Relaxed surfaces of VTaB3 (Cmcm)

Miller indices refer to the conventional cell with roughly a = 3.1 Å, b = 19.1 Å, c = 3.1 Å. A slab's termination, or an adsorbate's site, needn't be the most stable one. Unless it was free, the lattice is the bulk crystal's, which may come from another functional.

A (131) slab (30 B, 10 Ta and 10 V atoms), relaxed in r2SCAN:
50
Lattice="4.4037 0 0 0.9727 10.0765 0 0 0 24.3235" pbc="T T F"
B 2.927 1.71 7.46
Ta 0.69 2.347 7.676
B 2.926 8.816 7.799
B 1.777 6.057 7.924
B 1.861 0.398 7.966
V 5.04 9.668 8.109
B 0.654 4.806 8.196
Ta 2.883 4.101 8.261
V 3.934 6.904 8.301
B 1.746 7.686 8.275
B 0.81 0.926 9.524
B 5.139 8.124 9.736
Ta 2.999 1.644 9.775
B 4.044 5.344 9.866
V 2.907 8.938 10.062
V 1.839 6.167 10.236
Ta 0.777 3.386 10.32
B 5.123 9.753 10.297
B 4.062 6.964 10.487
B 2.972 4.117 10.586
B 3.085 0.201 11.645
B 2.995 7.412 11.796
Ta 0.874 0.933 11.883
B 1.923 4.634 11.955
V 0.796 8.226 12.093
V 4.12 5.441 12.23
Ta 3.07 2.658 12.441
B 2.994 9.033 12.369
B 1.921 6.255 12.528
B 0.859 3.39 12.678
B 1.945 9.551 13.738
B 0.854 6.704 13.836
Ta 3.167 0.205 14.003
B 4.198 3.914 14.027
V 3.077 7.5 14.087
V 2.01 4.729 14.262
Ta 0.944 1.947 14.548
B 0.873 8.324 14.458
B 4.182 5.543 14.588
B 3.134 2.665 14.8
B 3.171 5.982 16.049
V 0.983 6.764 16.023
B 4.263 8.862 16.127
Ta 2.033 9.567 16.062
V 4.281 4 16.214
B 2.083 3.193 16.357
B 3.14 7.61 16.4
B 1.991 4.852 16.525
Ta 3.254 1.244 16.648
B 1.017 1.881 16.863

A (170) slab (30 B, 10 Ta and 10 V atoms), relaxed in r2SCAN:
50
Lattice="3.0529 0 0 0 14.63 0 0 0 24.0576" pbc="T T F"
B 2.29 7.289 7.426
B 2.29 0.476 7.745
Ta 2.29 4.815 7.681
B 0.763 6.628 7.682
B 0.763 11.285 7.769
Ta 0.763 2.223 7.983
V 0.763 8.942 8.001
B 2.29 10.633 8.071
V 2.29 12.86 8.233
B 0.763 14.527 8.171
B 2.29 9.53 9.547
B 2.29 2.984 9.569
Ta 2.29 7.185 9.726
B 0.763 13.556 9.723
Ta 0.763 4.708 10.039
V 0.763 11.268 10.039
V 2.29 0.642 10.086
B 0.763 8.891 10.237
B 0.763 2.38 10.312
B 2.29 13.005 10.394
B 0.763 1.305 11.69
B 2.29 5.413 11.677
B 2.29 11.891 11.691
Ta 2.29 9.561 11.896
V 2.29 3.047 12.006
V 0.763 13.651 12.051
Ta 0.763 7.136 12.162
B 2.29 0.762 12.367
B 0.763 4.806 12.366
B 0.763 11.284 12.381
B 0.763 3.692 13.664
B 2.29 14.317 13.745
B 2.29 7.806 13.821
V 0.763 1.425 13.971
V 2.29 5.429 14.018
Ta 2.29 11.99 14.019
B 2.29 3.141 14.335
Ta 0.763 9.512 14.332
B 0.763 7.168 14.511
B 0.763 13.714 14.488
V 0.763 3.838 15.825
B 2.29 2.17 15.887
B 0.763 6.064 15.987
V 2.29 7.756 16.057
Ta 2.29 14.475 16.075
B 0.763 1.591 16.313
B 2.29 5.412 16.288
B 2.29 10.069 16.375
Ta 0.763 11.883 16.377
B 0.763 9.408 16.632

A (151) slab (36 B, 12 Ta and 12 V atoms), relaxed in r2SCAN:
60
Lattice="4.4037 0 0 -1.3147 10.9955 0 0 0 25.6043" pbc="T T F"
Ta 0.605 4.212 7.57
B -0.508 6.128 7.554
B 2.795 4.905 7.912
B 0.636 8.821 7.971
V 1.638 6.894 8.138
B 2.97 0.716 8.183
B -0.549 7.648 8.219
V 2.737 9.585 8.432
Ta 0.714 1.402 8.462
B 0.547 10.403 8.462
Ta 2.911 2.998 9.281
B 1.761 5.047 9.377
B 0.695 3.673 9.758
V -0.45 5.775 9.848
B 2.854 7.783 9.755
B -0.499 10.65 10.054
V 0.622 8.511 10.233
B 1.766 6.516 10.28
Ta 3.004 0.287 10.449
B 2.84 9.272 10.597
B -0.371 3.921 11.196
Ta 0.78 1.897 11.276
B 0.707 6.686 11.643
B 2.98 2.561 11.656
V 1.825 4.66 11.671
B 1.77 9.525 12.012
B -0.363 5.396 12.113
V 2.91 7.421 12.087
Ta -0.439 10.188 12.38
B 0.71 8.163 12.509
B 1.92 2.821 13.095
Ta 3.068 0.796 13.225
V -0.281 3.563 13.517
B 2.993 5.588 13.491
B 0.859 1.459 13.592
V 0.804 6.324 13.933
B -0.351 8.423 13.948
B 1.922 4.298 13.961
Ta 1.849 9.087 14.328
B 3 7.063 14.409
B 4.194 1.713 15.007
Ta -0.375 10.697 15.155
B 0.864 4.468 15.325
V 2.007 2.474 15.371
B 3.128 0.334 15.551
B -0.225 3.201 15.85
V 3.079 5.209 15.756
B 1.935 7.311 15.846
B 0.869 5.938 16.227
Ta -0.282 7.986 16.323
B 2.083 0.581 17.143
Ta 1.915 9.582 17.142
V -0.108 1.399 17.173
B 3.178 3.336 17.385
B -0.341 10.268 17.421
V 0.991 4.09 17.466
B 1.994 2.163 17.633
B -0.166 6.079 17.693
Ta 2.025 6.772 18.034
B 3.137 4.856 18.05

A (010) slab (12 B, 4 Ta and 4 V atoms), relaxed in r2SCAN:
20
Lattice="3.0529 0 0 0 3.1738 0 0 0 32.0935" pbc="T T F"
Ta 2.29 0 7.477
B 0.763 1.587 8.237
B 2.29 1.587 9.132
V 0.763 0 10.011
B 2.29 1.587 10.867
B 0.763 1.587 11.701
V 2.29 0 12.569
B 0.763 1.587 13.415
B 2.29 1.587 14.357
Ta 0.763 0 15.12
Ta 2.29 1.587 16.973
B 0.763 0 17.736
B 2.29 0 18.679
V 0.763 1.587 19.525
B 2.29 0 20.393
B 0.763 0 21.227
V 2.29 1.587 22.083
B 0.763 0 22.962
B 2.29 0 23.857
Ta 0.763 1.587 24.616

A (111) slab (30 B, 10 Ta and 10 V atoms), relaxed in r2SCAN with the first 17 atoms held:
50
Lattice="4.4037 0 0 -1.1437 9.5841 0 0 0 25.4279" pbc="T T F"
B -0.358 6.773 11.225
V 1.844 7.615 11.322
B -0.358 8.473 11.421
B 0.786 2.354 11.821
Ta 2.987 3.116 11.909
Ta 0.786 4.952 12.122
B 2.987 5.715 12.21
B 2.987 9.18 12.61
V 1.929 0.454 12.709
B 4.131 1.295 12.806
B 1.929 6.521 13.41
V -0.273 7.362 13.507
B 1.929 8.22 13.607
B 3.073 2.101 14.007
Ta 0.871 2.864 14.095
Ta 3.073 4.7 14.307
B 0.871 5.462 14.395
B 0.642 2.963 7.433
Ta 2.796 3.645 7.529
Ta 0.583 5.422 7.723
B 2.828 6.108 7.792
B 3.97 1.786 8.222
B 4.063 0.113 8.379
V 1.769 1.014 8.514
B 1.741 7.019 8.884
B 1.754 8.718 9.132
V -0.471 7.871 9.22
B 2.921 2.623 9.614
Ta 0.704 3.386 9.72
Ta 2.896 5.184 9.925
B 0.704 5.963 9.987
B 0.726 9.426 10.428
V 4.047 0.711 10.58
B 1.855 1.558 10.631
V 4.229 0.211 14.822
B 0.858 8.949 14.756
B 2.006 1.073 14.991
B -0.204 6.259 15.549
V 2 7.134 15.573
B -0.234 7.978 15.721
Ta 3.172 2.61 16.293
B 0.995 1.911 16.414
Ta 0.948 4.468 16.5
B 3.169 5.01 16.908
V 0.978 9.474 16.867
B 4.283 0.799 17.056
B 3.179 8.73 17.1
V -0.114 6.895 17.572
B 2.067 6.073 17.669
B 2.022 7.702 17.787

A (101) slab (60 B, 20 Ta and 20 V atoms), relaxed in r2SCAN:
100
Lattice="4.4037 0 0 0 19.0415 0 0 0 24.801" pbc="T T F"
B 0.568 2.055 7.539
B 2.77 7.466 7.539
B 2.817 12.711 7.461
Ta 0.662 13.391 7.466
Ta 2.864 15.171 7.466
B 0.615 15.851 7.461
B 0.524 0.419 7.61
B 2.726 9.102 7.61
V 2.809 1.251 7.733
V 0.607 8.269 7.733
B 1.668 3.207 8.153
B 3.87 6.314 8.153
B 3.896 11.699 8.442
B 1.694 16.863 8.442
Ta 3.847 3.809 8.478
Ta 1.645 5.711 8.478
B 3.879 9.998 8.471
B 1.677 18.564 8.471
V 1.695 10.826 8.661
V 3.897 17.736 8.661
B 2.682 0.395 9.704
B 2.709 2.129 9.662
B 0.508 7.392 9.662
B 0.48 9.125 9.704
B 0.533 12.619 9.66
Ta 2.748 13.389 9.688
Ta 0.546 15.173 9.688
B 2.735 15.943 9.66
V 0.512 1.249 9.758
V 2.714 8.272 9.758
B 3.786 3.071 10.693
Ta 1.571 3.84 10.667
Ta 3.773 5.681 10.667
B 1.584 6.45 10.693
B 1.593 9.962 10.768
V 3.806 10.831 10.776
B 1.598 11.678 10.773
B 3.8 16.884 10.773
V 1.604 17.731 10.776
B 3.795 18.6 10.768
V 2.64 1.276 11.839
B 0.434 2.137 11.835
B 2.636 7.384 11.835
V 0.438 8.244 11.839
B 0.432 0.418 11.87
B 2.634 9.102 11.87
B 2.654 12.604 11.898
Ta 0.458 13.373 11.909
Ta 2.66 15.189 11.909
B 0.452 15.958 11.898
B 1.494 3.084 12.903
Ta 3.689 3.852 12.892
Ta 1.487 5.669 12.892
B 3.696 6.437 12.903
B 3.715 9.939 12.931
B 1.513 18.623 12.931
V 1.507 10.797 12.962
B 3.713 11.658 12.966
B 1.512 16.905 12.966
V 3.709 17.765 12.962
B 2.554 0.442 14.033
V 0.341 1.31 14.025
B 2.55 2.157 14.028
B 0.348 7.363 14.028
V 2.543 8.211 14.025
B 0.352 9.079 14.033
B 0.361 12.591 14.108
Ta 2.576 13.36 14.133
Ta 0.374 15.202 14.133
B 2.563 15.971 14.108
V 3.635 10.769 15.043
V 1.433 17.793 15.043
B 3.615 3.099 15.141
Ta 1.399 3.868 15.113
Ta 3.601 5.653 15.113
B 1.413 6.422 15.141
B 1.465 9.916 15.097
B 1.438 11.649 15.139
B 3.64 16.913 15.139
B 3.667 18.646 15.097
V 2.453 1.305 16.14
V 0.251 8.215 16.14
B 0.269 0.478 16.33
B 2.471 9.043 16.33
Ta 0.3 13.33 16.323
Ta 2.502 15.232 16.323
B 0.251 2.178 16.359
B 2.453 7.343 16.359
B 2.479 12.727 16.648
B 0.277 15.835 16.648
V 1.339 10.772 17.068
V 3.541 17.79 17.068
B 3.624 9.94 17.191
B 1.422 18.622 17.191
B 1.33 3.19 17.34
Ta 3.485 3.87 17.335
Ta 1.283 5.65 17.335
B 3.532 6.33 17.34
B 3.579 11.576 17.262
B 1.377 16.986 17.262
